Relaxed point defects in Cd4SSeTe2 (I-4)

Each is one defect in a periodic cell, named by the atoms that it adds and removes. Nearby atoms may have rearranged, and its site needn't be the most stable one. Unless it was free, the lattice is the bulk crystal's, which may come from another functional.

One S vacancy (Cd24S5Se6Te12, charge +2), relaxed in r2SCAN+rVV10:
47
Lattice="3.1241 -9.3722 -6.2254 3.1241 9.3722 -6.2254 9.3722 -3.1241 6.2254" pbc="T T T"
Se 6.29 -3.216 -9.257
Te 9.447 -0.07 -9.279
Se 6.176 3.253 -9.258
Cd 7.828 -1.728 -7.704
Cd 4.687 1.717 -7.706
Cd 4.624 -4.517 -7.637
Te 6.31 -6.267 -6.263
S 9.336 -3.124 -6.212
Te 6.309 0.042 -6.213
Te 12.496 -0.003 -6.142
Te 6.168 6.241 -6.13
Cd 4.589 -1.589 -4.757
Cd 8.001 -4.646 -4.675
Cd 10.683 -1.626 -4.713
Cd 8.04 1.641 -4.688
Cd 4.449 4.535 -4.68
Cd 13.815 -5.09 -4.291
Cd 4.922 -7.412 -4.21
Se 3.213 0.067 -3.191
Te 12.401 3.083 -3.166
Se 9.26 6.195 -3.205
Se 9.387 -6.273 -3.118
Te 6.223 -3.149 -3.112
Te 12.474 -3.056 -3.092
Se 9.373 0.002 -3.12
Te 6.267 3.118 -3.12
Cd 10.538 -10.694 -1.997
Cd 1.932 -1.788 -1.996
Cd 7.755 -1.388 -1.581
Cd 7.809 -7.62 -1.474
Cd 10.948 -4.846 -1.534
Cd 11.007 1.292 -1.514
Cd 4.818 1.351 -1.523
Cd 7.679 4.909 -1.518
Cd 4.721 -4.802 -1.419
Te 9.355 3.117 -0.132
S 6.254 -6.245 -0.018
S 12.498 -6.184 -0.009
Te 9.339 -3.118 -0.039
S 12.496 -0.053 -0.006
S 6.299 -0.01 -0.013
Cd 4.86 -1.482 1.415
Cd 11.132 -7.696 1.468
Cd 7.624 -4.701 1.451
Cd 11.08 -1.571 1.454
Cd 7.651 1.552 1.473
Te 9.455 0.051 3.063

One S vacancy (Cd24S5Se6Te12, charge -2), relaxed in r2SCAN+rVV10:
47
Lattice="3.1241 -9.3722 -6.2254 3.1241 9.3722 -6.2254 9.3722 -3.1241 6.2254" pbc="T T T"
Se 6.079 -2.928 -9.581
Cd 4.637 -4.463 -7.909
Cd 7.795 -1.785 -7.875
Cd 4.664 1.766 -7.837
Te 6.317 -6.078 -6.267
S 9.417 -3.066 -6.298
Te 6.239 -0.018 -6.256
S 3.143 -3.148 -6.22
Cd 14.153 -4.264 -5.286
Cd 4.636 -8.181 -5.182
Cd 4.445 4.738 -4.756
Cd 8.086 -4.568 -4.713
Cd 4.474 -1.587 -4.687
Cd 10.794 -1.548 -4.727
Cd 7.973 1.615 -4.729
Se 3.254 -6.434 -3.295
Te 12.501 -3.158 -3.154
Te 6.201 3.155 -3.176
Te 6.279 -9.352 -3.106
Se 9.389 -6.256 -3.099
Te 6.256 -3.13 -3.104
Se 3.083 -0.017 -3.076
Se 9.368 0.03 -3.112
Se 9.383 6.232 -3.113
Cd 4.697 -4.972 -1.594
Cd 11.016 1.473 -1.56
Cd 7.818 -7.668 -1.47
Cd 11.01 -4.864 -1.501
Cd 7.748 -1.356 -1.493
Cd 4.701 1.413 -1.531
Cd 7.806 4.799 -1.53
Cd 11 -11.686 -1.031
Cd 1.407 -0.748 -0.933
Te 3.057 -3.127 -0.157
Te 9.499 -9.346 0.044
S 6.277 -6.244 0.009
Te 9.375 -3.114 0.013
S 6.172 -0.031 0.022
S 12.487 -0.012 -0.036
Te 9.261 2.966 0.083
Cd 4.777 -1.641 1.508
Cd 7.689 -4.786 1.599
Cd 11.105 -1.468 1.583
Cd 11.137 -7.716 1.683
Cd 7.616 1.309 1.672
Te 9.534 -6.035 3.333
Te 9.274 -0.239 3.362

One S vacancy (Cd24S5Se6Te12, charge -1, atomic moments summing to 0.5 μB), relaxed in r2SCAN+rVV10:
47
Lattice="3.1241 -9.3722 -6.2254 3.1241 9.3722 -6.2254 9.3722 -3.1241 6.2254" pbc="T T T"
Se 6.105 -2.947 -9.544
Cd 4.628 -4.458 -7.881
Cd 7.786 -1.776 -7.828
Cd 4.646 1.764 -7.817
Te 6.243 -6.172 -6.269
S 9.367 -3.1 -6.276
S 3.132 -3.132 -6.23
Te 6.205 -0.015 -6.233
Cd 14.305 -4.279 -5.186
Cd 4.506 -8.156 -5.089
Cd 8.014 -4.623 -4.722
Cd 4.439 -1.587 -4.655
Cd 10.756 -1.572 -4.732
Cd 7.965 1.616 -4.734
Cd 4.464 4.732 -4.747
Se 3.22 -6.405 -3.267
Te 12.534 -3.147 -3.199
Te 6.209 3.154 -3.158
Te 6.244 -9.379 -3.14
Se 9.377 -6.258 -3.112
Te 6.247 -3.124 -3.107
Se 9.372 0.033 -3.12
Se 9.439 6.238 -3.05
Se 3.036 -0.024 -3.013
Cd 4.697 -4.937 -1.584
Cd 11.008 1.454 -1.554
Cd 7.79 -7.676 -1.512
Cd 11.018 -4.858 -1.545
Cd 7.771 -1.369 -1.506
Cd 4.723 1.395 -1.529
Cd 7.788 4.819 -1.522
Cd 11.144 -11.563 -1.098
Cd 1.291 -0.887 -1.018
Te 3.075 -3.07 -0.102
Te 9.474 -9.401 0.004
S 6.272 -6.245 0
Te 9.396 -3.124 -0.003
S 6.225 -0.016 0.019
S 12.492 -0.004 -0.022
Te 9.345 3.065 0.075
Cd 4.865 -1.612 1.541
Cd 11.129 -7.742 1.613
Cd 7.689 -4.775 1.583
Cd 11.124 -1.488 1.571
Cd 7.648 1.39 1.625
Te 9.525 -6.086 3.29
Te 9.296 -0.191 3.297

One Se vacancy (Cd24S6Se5Te12, charge +2), relaxed in r2SCAN+rVV10:
47
Lattice="3.1241 -9.3722 -6.2254 3.1241 9.3722 -6.2254 9.3722 -3.1241 6.2254" pbc="T T T"
Se 6.25 -3.155 -9.339
Te 9.339 0.012 -9.268
Cd 4.592 -4.499 -7.799
Cd 7.833 -1.819 -7.748
Cd 4.275 1.376 -7.36
Te 6.25 -6.173 -6.258
S 3.17 -3.005 -6.309
Te 12.456 -0.08 -6.284
S 9.37 -3.122 -6.214
Te 6.321 -0.013 -6.198
Te 6.191 6.271 -6.158
S 9.488 3.079 -6.146
Cd 4.858 -8.222 -5.119
Cd 8.043 -4.663 -4.691
Cd 14.295 -4.72 -4.733
Cd 4.5 -1.56 -4.67
Cd 10.667 -1.564 -4.687
Cd 7.996 1.655 -4.657
Cd 4.513 4.58 -4.648
Te 12.559 -3.075 -3.252
Te 6.243 -3.143 -3.16
Se 9.415 -6.245 -3.125
Se 9.313 -0.009 -3.089
Se 3.132 0.061 -3.125
Te 12.542 3.002 -3.052
Te 6.276 3.136 -3.075
Se 9.367 6.228 -3.129
Cd 10.994 -11.15 -1.575
Cd 7.807 -7.6 -1.569
Cd 11.007 -4.757 -1.634
Cd 1.58 -1.416 -1.634
Cd 7.723 -1.394 -1.499
Cd 10.894 1.332 -1.494
Cd 4.753 1.403 -1.517
Cd 7.777 4.893 -1.499
Cd 5.115 -4.506 -1.077
S 12.484 6.146 -0.102
Te 9.366 -3.142 -0.011
S 6.207 -0.015 0.007
Te 9.364 3.134 -0.005
S 12.426 0.023 0.066
Cd 10.771 -7.415 1.045
Cd 7.613 1.511 1.467
Cd 7.73 -4.748 1.627
Cd 4.861 -1.488 1.582
Cd 11.015 -1.504 1.565
Te 9.314 0.023 3.12

One Te vacancy (Cd24S6Se6Te11, charge +2), relaxed in r2SCAN+rVV10:
47
Lattice="3.1241 -9.3722 -6.2254 3.1241 9.3722 -6.2254 9.3722 -3.1241 6.2254" pbc="T T T"
Se 6.215 -3.143 -9.337
Te 9.331 0.056 -9.29
Cd 8.2 -2.105 -8.06
Cd 4.319 2.104 -8.093
Cd 4.653 -4.574 -7.736
Te 6.245 -6.293 -6.224
S 9.406 -3.186 -6.19
Te 12.501 -0.044 -6.243
Cd 4.512 4.69 -4.762
Cd 4.467 -7.879 -4.742
Cd 7.98 -4.715 -4.725
Cd 14.282 -4.63 -4.75
Cd 10.813 -1.649 -4.715
Cd 4.146 -1.951 -4.388
Cd 8.366 1.954 -4.379
Te 6.308 -3.092 -3.153
Se 9.363 -6.253 -3.102
Se 3.185 -6.211 -3.114
Te 12.542 -3.19 -3.081
Se 3.119 0.049 -3.137
Se 9.4 -0.047 -3.117
Te 6.194 3.093 -3.147
Se 9.331 6.235 -3.118
Cd 10.971 -11.142 -1.567
Cd 1.501 -1.362 -1.552
Cd 7.81 -7.631 -1.484
Cd 10.93 -4.873 -1.502
Cd 4.752 -4.787 -1.496
Cd 7.728 -1.327 -1.494
Cd 4.745 1.342 -1.485
Cd 10.948 1.424 -1.502
Cd 7.789 4.797 -1.522
S 12.474 -6.29 -0.049
S 6.294 -6.19 -0.028
Te 3.126 -3.064 -0.007
Te 9.362 -3.089 -0.044
S 6.242 0.008 0.041
S 12.475 0.026 0.014
Te 9.365 3.116 0.044
Cd 11.085 -7.804 1.483
Cd 7.673 -4.659 1.52
Cd 11.063 -1.51 1.491
Cd 4.848 -1.479 1.561
Cd 7.625 1.511 1.557
Te 9.376 -6.258 3.092
Te 9.369 -0.011 3.113
S 9.367 -3.123 6.189

One Te vacancy (Cd24S6Se6Te11, charge -2), relaxed in r2SCAN+rVV10:
47
Lattice="3.1241 -9.3722 -6.2254 3.1241 9.3722 -6.2254 9.3722 -3.1241 6.2254" pbc="T T T"
Se 6.448 -2.905 -9.077
Se 6.111 2.908 -9.114
Cd 4.699 -4.4 -7.754
Cd 7.894 -1.11 -7.114
Cd 4.656 1.114 -7.009
S 9.372 -3.164 -6.308
Te 6.237 -6.263 -6.24
S 3.124 -3.147 -6.171
S 15.595 -3.122 -6.195
Te 12.453 0.034 -6.205
Te 6.23 6.213 -6.242
S 3.193 3.163 -6.096
Cd 7.957 1.037 -5.354
Cd 4.554 -1.052 -5.285
Cd 7.916 -4.541 -4.716
Cd 10.729 -1.687 -4.696
Cd 4.459 -7.811 -4.637
Cd 14.305 -4.696 -4.587
Cd 4.537 4.699 -4.49
Te 6.074 -2.891 -3.375
Te 6.405 2.888 -3.36
Se 9.357 -6.183 -3.171
Te 6.254 -9.401 -3.146
Te 12.559 -3.089 -3.076
Se 3.102 -0.023 -3.124
Se 9.372 0.016 -3.145
Te 12.5 3.093 -3.117
Se 9.363 6.222 -3.135
Cd 4.713 -4.811 -1.728
Cd 7.745 -7.585 -1.595
Cd 7.75 -1.427 -1.626
Cd 4.749 1.413 -1.618
Cd 7.704 4.735 -1.633
Cd 10.925 -11.118 -1.486
Cd 11.03 -4.893 -1.535
Cd 1.502 -1.367 -1.507
Cd 11.029 1.281 -1.498
S 6.19 -6.204 -0.12
Te 9.362 -3.127 -0.015
S 6.258 -0.002 -0.049
Te 9.427 3.131 -0.003
Cd 7.598 -4.798 1.47
Cd 4.863 -1.53 1.463
Cd 7.621 1.537 1.476
Cd 11.197 -7.877 1.624
Cd 11.092 -1.475 1.571
Te 9.34 0.052 3.165

One Te vacancy (Cd24S6Se6Te11, charge -1, atomic moments summing to 0.5 μB), relaxed in r2SCAN+rVV10:
47
Lattice="3.1241 -9.3722 -6.2254 3.1241 9.3722 -6.2254 9.3722 -3.1241 6.2254" pbc="T T T"
Te 9.328 -0.023 -9.297
Se 6.438 -2.936 -9.105
Se 6.117 2.922 -9.129
Cd 4.692 -4.414 -7.762
Cd 7.767 -1.193 -7.18
Cd 4.804 1.184 -7.101
S 9.367 -3.092 -6.258
S 9.271 3.103 -6.321
Te 6.234 -6.261 -6.232
S 3.167 -3.099 -6.175
S 3.211 3.104 -6.167
Te 6.23 6.237 -6.244
S 3.137 9.361 -6.219
Cd 7.814 1.12 -5.258
Cd 4.657 -1.133 -5.198
Cd 7.935 -4.555 -4.719
Cd 10.802 -1.661 -4.659
Cd 4.459 -7.818 -4.644
Cd 14.319 -4.69 -4.616
Cd 4.516 4.683 -4.561
Te 6.095 -2.929 -3.336
Te 6.371 2.932 -3.321
Se 9.354 -6.195 -3.158
Se 3.145 0.004 -3.201
Se 9.327 0.004 -3.194
Se 9.359 6.228 -3.127
Te 12.606 -3.109 -3.014
Cd 4.698 -4.829 -1.686
Cd 7.761 -7.599 -1.566
Cd 1.536 -1.363 -1.568
Cd 7.732 -1.411 -1.598
Cd 4.737 1.409 -1.594
Cd 7.706 4.79 -1.596
Cd 10.96 -11.129 -1.498
Cd 11.007 -4.894 -1.522
Cd 11.021 1.283 -1.546
Te 9.375 -9.343 0.019
Te 9.325 -3.144 -0.018
S 6.227 -0.003 -0.025
Te 9.426 3.126 -0.014
Cd 7.554 -4.816 1.472
Cd 4.834 -1.52 1.512
Cd 11.066 -1.472 1.523
Cd 7.617 1.538 1.476
Cd 11.217 -7.839 1.61
Te 9.374 -6.275 3.087
Te 9.351 0.051 3.145

One Cd vacancy (Cd23S6Se6Te12, charge -1, atomic moments summing to 0.6 μB), relaxed in r2SCAN+rVV10:
47
Lattice="3.1241 -9.3722 -6.2254 3.1241 9.3722 -6.2254 9.3722 -3.1241 6.2254" pbc="T T T"
Se 6.215 -3.153 -9.283
Cd 7.873 -1.614 -7.867
Cd 4.689 1.858 -7.802
Cd 4.708 -4.618 -7.618
S 9.347 -3.067 -6.299
S 3.136 -3.168 -6.192
Te 6.224 0.014 -6.241
S 3.119 3.136 -6.217
S 3.222 -9.313 -6.146
Te 6.101 -6.478 -5.949
Cd 7.949 -4.671 -4.838
Cd 14.315 -4.586 -4.75
Cd 4.513 -1.625 -4.677
Cd 10.774 -1.628 -4.715
Cd 7.981 1.605 -4.713
Cd 4.502 4.68 -4.705
Te 6.115 -9.124 -3.341
Se 3.261 -6.435 -3.229
Se 9.368 -6.207 -3.124
Te 6.27 -3.166 -3.109
Te 12.527 -3.128 -3.099
Se 3.132 -0.012 -3.083
Se 9.376 -0.006 -3.119
Te 6.214 3.106 -3.093
Cd 7.723 -7.641 -1.58
Cd 4.625 -4.933 -1.592
Cd 11.041 -11.222 -1.453
Cd 11.019 -4.893 -1.513
Cd 7.758 -1.392 -1.526
Cd 1.431 -1.348 -1.489
Cd 10.984 1.403 -1.529
Cd 7.764 4.87 -1.538
Cd 4.653 1.44 -1.419
Te 9.359 -9.381 -0.053
S 6.225 -6.242 -0.018
Te 3.128 -3.109 -0.017
Te 9.389 -3.13 0.003
S 6.267 0.004 0.004
Te 9.37 3.136 0.022
Cd 7.609 -4.734 1.506
Cd 11.131 -1.521 1.547
Cd 4.803 -1.437 1.547
Cd 11.193 -7.895 1.581
Cd 7.633 1.515 1.552
Te 9.395 -6.272 3.064
Se 6.226 -3.088 3.095
Te 9.383 -0.015 3.158

One interstitial S atom (Cd24S7Se6Te12, charge -2), relaxed in r2SCAN+rVV10:
49
Lattice="3.1241 -9.3722 -6.2254 3.1241 9.3722 -6.2254 9.3722 -3.1241 6.2254" pbc="T T T"
Te 9.366 -0.086 -9.312
Se 6.21 3.138 -9.311
Se 6.304 -3.131 -9.058
Cd 4.628 1.628 -7.782
Cd 4.667 -4.54 -7.663
Cd 7.832 -1.703 -7.566
Te 12.486 -0.084 -6.265
S 9.296 3.057 -6.271
S 3.144 -9.205 -6.187
S 3.129 -3.121 -6.209
Te 6.279 -6.283 -6.141
S 9.417 -3.053 -6.13
Te 6.228 0.048 -6.108
Cd 14.292 -4.795 -4.754
Cd 4.435 4.638 -4.814
Cd 8.07 -4.658 -4.715
Cd 4.447 -1.588 -4.654
Cd 4.514 -7.843 -4.617
Cd 10.806 -1.581 -4.583
Cd 7.965 1.67 -4.607
Te 12.544 -3.256 -3.164
Te 6.311 -3.101 -3.185
Se 9.426 0.091 -3.073
Te 6.112 3.154 -3.139
Se 9.415 6.206 -3.066
Se 9.306 -6.263 -3.001
Se 3.013 -0.119 -2.992
Cd 11.059 -11.105 -1.561
Cd 4.802 -4.859 -1.612
Cd 7.757 -1.292 -1.573
Cd 7.618 4.93 -1.57
Cd 7.712 -7.716 -1.475
Cd 10.972 -4.86 -1.484
Cd 4.663 1.348 -1.538
Cd 1.368 -1.6 -1.399
Cd 11.046 1.509 -1.427
Te 9.305 -3.082 -0.064
Te 3.417 -3.149 0.012
S 12.436 -0.299 -0.038
S 6.223 0.011 -0.016
S 12.464 3.042 0.004
Te 9.023 3.143 -0.037
Cd 11.107 -7.831 1.436
Cd 7.522 -4.698 1.364
Cd 11.096 -1.645 1.575
Cd 4.98 -1.532 1.563
Cd 7.508 1.531 1.559
Te 9.311 -6.247 2.77
Te 9.392 0.049 3.072

One interstitial S atom (Cd24S7Se6Te12, charge -1, atomic moments summing to 0.7 μB), relaxed in r2SCAN+rVV10:
49
Lattice="3.1241 -9.3722 -6.2254 3.1241 9.3722 -6.2254 9.3722 -3.1241 6.2254" pbc="T T T"
Te 9.316 -0.052 -9.298
Se 6.17 3.115 -9.324
Se 6.293 -3.121 -9.033
Cd 4.658 1.596 -7.747
Cd 4.653 -4.552 -7.644
Cd 7.882 -1.737 -7.542
Te 12.447 -0.049 -6.277
S 9.282 3.082 -6.283
S 3.128 -3.125 -6.2
Te 6.281 -6.277 -6.139
S 9.447 -3.122 -6.121
Te 6.255 0.006 -6.091
Cd 14.366 -4.678 -4.675
Cd 8.028 -4.646 -4.671
Cd 4.354 4.583 -4.662
Cd 4.496 -7.829 -4.648
Cd 4.463 -1.614 -4.644
Cd 10.802 -1.591 -4.608
Cd 7.985 1.655 -4.62
Se 9.363 -6.283 -3.074
Te 12.53 -3.234 -3.14
Te 6.265 -3.127 -3.106
Se 9.417 0.054 -3.076
Te 6.179 3.143 -3.086
Se 3.05 -0.098 -3.002
Cd 10.988 -11.059 -1.599
Cd 4.694 -4.883 -1.578
Cd 7.757 -1.313 -1.551
Cd 7.716 4.938 -1.568
Cd 7.717 -7.658 -1.527
Cd 10.978 -4.893 -1.499
Cd 1.3 -1.494 -1.501
Cd 4.684 1.356 -1.514
Cd 11.146 1.396 -1.507
Te 9.328 -3.111 -0.074
Te 9.248 3.142 -0.073
S 12.476 -12.297 -0.008
Te 3.199 -3.158 0.012
S 12.484 -0.287 0.003
S 6.232 0.007 0.002
S 12.466 3.065 0.032
Cd 11.103 -7.837 1.424
Cd 7.518 -4.69 1.358
Cd 4.843 -1.488 1.525
Cd 7.623 1.525 1.506
Cd 11.092 -1.666 1.565
Te 9.301 -6.251 2.779
Se 6.248 -3.113 3.075
Te 9.421 0.039 3.071

One interstitial Se atom (Cd24S6Se7Te12, charge -2), relaxed in r2SCAN+rVV10:
49
Lattice="3.1241 -9.3722 -6.2254 3.1241 9.3722 -6.2254 9.3722 -3.1241 6.2254" pbc="T T T"
Se 6.268 -3.093 -9.322
Te 9.351 0.023 -9.246
Cd 4.647 1.84 -7.767
Cd 7.816 -1.729 -7.69
Cd 4.802 -4.446 -7.579
S 9.359 -3.113 -6.255
Te 6.125 -0.02 -6.281
S 3.206 -9.343 -6.155
Te 6.388 -6.205 -6.125
S 3.225 -3.134 -6.112
S 3.342 3.159 -6.134
Cd 7.898 1.615 -4.881
Cd 10.738 -1.586 -4.767
Cd 4.594 -7.805 -4.701
Cd 8.156 -4.646 -4.626
Cd 14.263 -4.473 -4.57
Cd 4.488 -1.54 -4.604
Cd 4.615 4.648 -4.617
Se 9.311 0.059 -3.412
Se 9.495 -6.378 -3.187
Se 3.154 -6.214 -3.152
Te 6.305 -3.113 -3.148
Se 3.022 0.047 -3.127
Te 6.349 3.122 -3.058
Te 12.424 -3.043 -3.029
Te 12.475 3.045 -3.015
Cd 4.722 -4.788 -1.565
Cd 4.66 1.411 -1.576
Cd 7.826 4.995 -1.558
Cd 11.007 -11.143 -1.452
Cd 7.818 -7.57 -1.528
Cd 11.089 -5.061 -1.54
Cd 1.496 -1.386 -1.509
Cd 7.789 -1.407 -1.541
Cd 10.909 1.36 -1.45
S 6.196 -6.231 -0.089
Te 9.384 -9.352 -0.007
Te 9.38 -3.556 -0.03
Te 3.129 -3.099 0.012
Se 9.351 -0.091 -0.006
S 6.016 0.011 -0.047
Te 9.431 3.467 0.051
Cd 7.79 1.413 1.43
Cd 11.089 -7.733 1.523
Cd 4.806 -1.451 1.535
Cd 10.991 -1.503 1.457
Cd 7.584 -4.87 1.57
Se 6.305 -3.045 3.044
Te 9.49 0.039 3.476

One interstitial Se atom (Cd24S6Se7Te12, charge -1, atomic moments summing to 0.7 μB), relaxed in r2SCAN+rVV10:
49
Lattice="3.1241 -9.3722 -6.2254 3.1241 9.3722 -6.2254 9.3722 -3.1241 6.2254" pbc="T T T"
Se 6.301 -3.08 -9.358
Te 9.346 0.023 -9.269
Cd 4.746 -4.468 -7.75
Cd 7.822 -1.719 -7.69
Cd 4.744 1.794 -7.728
S 3.209 -9.311 -6.213
Te 6.305 -6.182 -6.196
S 3.218 -3.181 -6.182
S 9.366 -3.057 -6.199
Te 6.228 -0.007 -6.18
S 3.353 3.125 -6.15
S 9.328 3.08 -6.237
Cd 4.584 -7.802 -4.705
Cd 8.062 -4.613 -4.675
Cd 4.504 -1.609 -4.661
Cd 10.793 -1.599 -4.677
Cd 7.978 1.587 -4.678
Cd 14.308 -4.469 -4.615
Cd 4.636 4.636 -4.635
Se 9.4 -6.317 -3.175
Se 3.046 0.001 -3.166
Se 9.415 0.021 -3.169
Se 3.177 -6.217 -3.133
Te 6.283 -3.118 -3.105
Te 12.508 -3.07 -3.003
Te 6.341 3.145 -3.016
Te 12.493 3.055 -3.039
Cd 11.096 -5.06 -1.579
Cd 4.607 1.431 -1.61
Cd 7.789 5.067 -1.552
Cd 10.963 -11.169 -1.495
Cd 7.795 -7.606 -1.507
Cd 4.757 -4.841 -1.514
Cd 1.505 -1.384 -1.527
Cd 7.772 -1.44 -1.445
Cd 10.993 1.428 -1.335
Te 9.38 -3.529 -0.068
S 5.984 0.017 -0.093
Te 9.394 -9.368 0.006
Te 3.128 -3.111 -0.014
Te 9.409 3.508 0.024
Se 9.328 -0.021 0.156
Cd 7.574 1.589 1.306
Cd 11.082 -1.62 1.361
Cd 11.118 -7.749 1.533
Cd 4.78 -1.452 1.513
Cd 7.598 -4.861 1.569
Se 6.277 -3.051 3.007
Te 9.372 0.031 3.283

One interstitial Te atom (Cd24S6Se6Te13, charge -2), loosely relaxed in r2SCAN+rVV10:
49
Lattice="3.1241 -9.3722 -6.2254 3.1241 9.3722 -6.2254 9.3722 -3.1241 6.2254" pbc="T T T"
S 6.591 -0.061 -12.13
Se 6.315 -3.338 -9.226
Te 9.454 -0.066 -9.23
Cd 4.458 -4.745 -7.868
Cd 4.944 1.581 -7.94
Cd 7.853 -1.84 -7.733
Cd 13.743 -2.344 -7.22
S 3.443 2.836 -6.442
Te 6.045 6.2 -6.432
Te 6.363 -6.181 -6.288
S 3.2 -3.156 -6.261
Te 6.339 -0.088 -6.194
S 9.326 -3.121 -6.121
Te 12.434 -0.067 -6.04
Cd 4.423 4.513 -4.853
Cd 4.813 -7.789 -4.652
Cd 4.465 -1.571 -4.697
Cd 8.058 1.586 -4.715
Cd 14.412 -4.771 -4.553
Cd 7.994 -4.673 -4.611
Cd 10.721 -1.678 -4.562
Se 3.017 0.124 -3.262
Se 3.275 -6.211 -3.215
Te 6.27 3.132 -3.214
Se 9.411 -6.307 -3.07
Te 12.544 -3.24 -3.086
Te 6.257 -3.063 -3.082
Se 9.371 0.006 -3.062
Cd 4.692 1.413 -1.676
Cd 7.516 5.129 -1.743
Cd 1.41 -1.233 -1.63
Cd 11.241 1.271 -1.605
Cd 4.756 -4.841 -1.503
Cd 7.843 -7.694 -1.433
Cd 10.988 -4.881 -1.45
Cd 7.798 -1.335 -1.416
Te 9.911 4.367 -0.71
S 6.15 0.073 -0.086
S 6.262 -6.263 -0.026
Te 9.347 -3.165 0.042
Te 10.025 1.398 0.878
Cd 4.586 -1.45 1.176
Cd 11.168 -7.764 1.472
Cd 10.856 -1.225 1.498
Cd 7.473 -4.657 1.581
Cd 7.488 1.056 1.883
Se 5.989 -2.888 2.771
Te 9.402 -6.225 2.965
Te 9.006 -0.55 3.732

One interstitial Te atom (Cd24S6Se6Te13, charge -1, atomic moments summing to 0.6 μB), loosely relaxed in r2SCAN+rVV10:
49
Lattice="3.1241 -9.3722 -6.2254 3.1241 9.3722 -6.2254 9.3722 -3.1241 6.2254" pbc="T T T"
Te 9.424 -0.056 -9.253
Se 6.314 -3.258 -9.237
Cd 4.513 -4.671 -7.847
Cd 4.841 1.571 -7.832
Cd 7.853 -1.803 -7.704
Te 6.108 6.176 -6.363
Te 6.328 -6.191 -6.271
S 3.182 -3.162 -6.257
S 3.348 2.897 -6.328
Te 6.325 -0.076 -6.154
Te 12.525 -0.11 -6.155
S 9.33 -3.109 -6.118
S 3.437 -9.387 -6.02
Cd 4.456 4.555 -4.773
Cd 4.464 -1.601 -4.688
Cd 8.056 1.601 -4.692
Cd 4.738 -7.777 -4.639
Cd 7.974 -4.661 -4.631
Cd 14.438 -4.665 -4.576
Cd 10.784 -1.651 -4.626
Se 3.024 0.078 -3.242
Te 6.247 3.089 -3.165
Se 3.205 -6.258 -3.139
Te 12.534 -3.231 -3.091
Te 6.233 -3.104 -3.081
Se 9.383 -0.025 -3.09
Se 9.361 -6.281 -3.05
Cd 7.487 5.073 -1.695
Cd 1.475 -1.328 -1.622
Cd 11.182 1.235 -1.608
Cd 4.652 1.377 -1.632
Cd 4.761 -4.891 -1.497
Cd 10.984 -4.887 -1.458
Cd 7.782 -1.374 -1.468
Cd 7.821 -7.716 -1.431
Cd 10.728 -11.695 -1.181
Te 9.923 4.27 -0.763
S 6.152 0.022 -0.095
S 6.282 -6.276 -0.001
Te 9.364 -3.136 0.032
Te 9.911 1.681 0.88
Cd 4.641 -1.465 1.262
Cd 11.188 -7.814 1.467
Cd 10.927 -1.254 1.488
Cd 7.555 -4.694 1.571
Cd 7.385 1.146 1.822
Se 6.036 -2.971 2.837
Te 9.431 -6.294 2.977
Te 9.108 -0.443 3.551

S in place of one Cd atom (Cd23S7Se6Te12, charge +2), loosely relaxed in r2SCAN+rVV10:
48
Lattice="3.1241 -9.3722 -6.2254 3.1241 9.3722 -6.2254 9.3722 -3.1241 6.2254" pbc="T T T"
Se 6.21 -3.188 -9.295
Cd 4.533 -4.532 -7.757
Cd 7.707 -1.689 -7.755
Cd 4.661 1.692 -7.831
S 9.328 -3.042 -6.316
S 3.187 3.107 -6.311
S 3.133 -3.1 -6.232
Te 6.247 0.081 -6.196
Te 6.156 6.22 -6.221
Te 6.231 -6.307 -6.059
S 9.351 3.113 -6.118
Cd 14.262 -4.698 -4.74
Cd 4.5 -1.565 -4.718
Cd 10.711 -1.569 -4.725
Cd 4.457 4.585 -4.684
S 4.646 -7.609 -4.559
Cd 8.114 -4.489 -4.624
Cd 7.918 1.658 -4.564
Te 6.167 -9.109 -3.203
Se 3.35 -6.164 -3.183
Te 12.515 -3.102 -3.212
Te 12.523 2.973 -3.168
Se 9.429 -6.203 -3.131
Te 6.249 -3.077 -3.122
Se 3.076 -0.018 -3.129
Se 9.337 -0.009 -3.102
Se 9.286 6.261 -3.12
Te 6.109 3.115 -2.974
Cd 1.454 -1.453 -1.624
Cd 11.031 -11.246 -1.537
Cd 7.83 -7.439 -1.453
Cd 11.026 -4.783 -1.531
Cd 7.798 -1.403 -1.484
Cd 4.723 1.178 -1.505
Cd 10.948 1.352 -1.518
Cd 7.752 4.851 -1.501
Cd 4.869 -4.738 -1.372
Te 9.311 -9.452 -0.159
S 12.518 6.112 -0.053
Te 9.366 -3.155 0.034
Te 9.363 3.102 -0.016
S 6.283 -0.019 0.059
Cd 11.032 -7.814 1.306
Cd 4.866 -1.599 1.393
Cd 11.167 -1.512 1.43
Cd 7.647 -4.738 1.607
Cd 7.704 1.498 1.567
Te 9.411 -0.096 3.109

Cd in place of one S atom (Cd25S5Se6Te12, charge +4), relaxed in r2SCAN+rVV10:
48
Lattice="3.1241 -9.3722 -6.2254 3.1241 9.3722 -6.2254 9.3722 -3.1241 6.2254" pbc="T T T"
Se 6.283 -3.2 -9.256
Te 9.5 -0.135 -9.279
Cd 4.677 -4.576 -7.662
Cd 7.843 -1.765 -7.719
Cd 4.748 1.722 -7.473
Te 6.347 -6.323 -6.306
S 3.199 -3.091 -6.267
S 9.358 -3.157 -6.244
Te 6.378 -0.019 -6.176
Te 6.11 6.229 -6.143
Cd 8.024 -4.689 -4.743
Cd 4.589 -1.589 -4.739
Cd 10.58 -1.625 -4.73
Cd 8.05 1.652 -4.672
Cd 4.436 4.527 -4.634
Cd 13.997 -1.408 -4.466
Cd 13.754 -5.156 -4.252
Cd 5.055 -7.42 -4.197
Se 9.245 6.144 -3.28
Se 9.457 -6.327 -3.228
Te 6.233 -3.22 -3.175
Se 3.226 0.043 -3.192
Te 12.387 3.061 -3.166
Se 9.398 0.02 -3.122
Te 6.269 3.104 -3.131
Se 3.094 -6.121 -3.038
Te 12.4 -3.091 -2.968
Cd 1.915 -1.787 -2.016
Cd 7.694 -7.458 -1.688
Cd 7.752 -1.427 -1.678
Cd 4.867 1.302 -1.553
Cd 7.692 4.889 -1.56
Cd 11.001 1.295 -1.487
Cd 10.791 -5.083 -1.385
Cd 4.847 -4.672 -1.275
Te 9.342 -9.384 -0.077
Te 9.373 -3.109 -0.101
S 6.333 -0.079 -0.068
Te 9.365 3.139 -0.147
S 6.299 -6.269 -0.008
S 12.483 -0.032 0.02
Cd 4.869 -1.519 1.34
Cd 11.11 -7.57 1.441
Cd 7.691 -4.688 1.424
Cd 11.115 -1.618 1.447
Cd 7.726 1.448 1.378
Te 9.504 0.024 3.035
Cd 7.46 -1.395 4.065
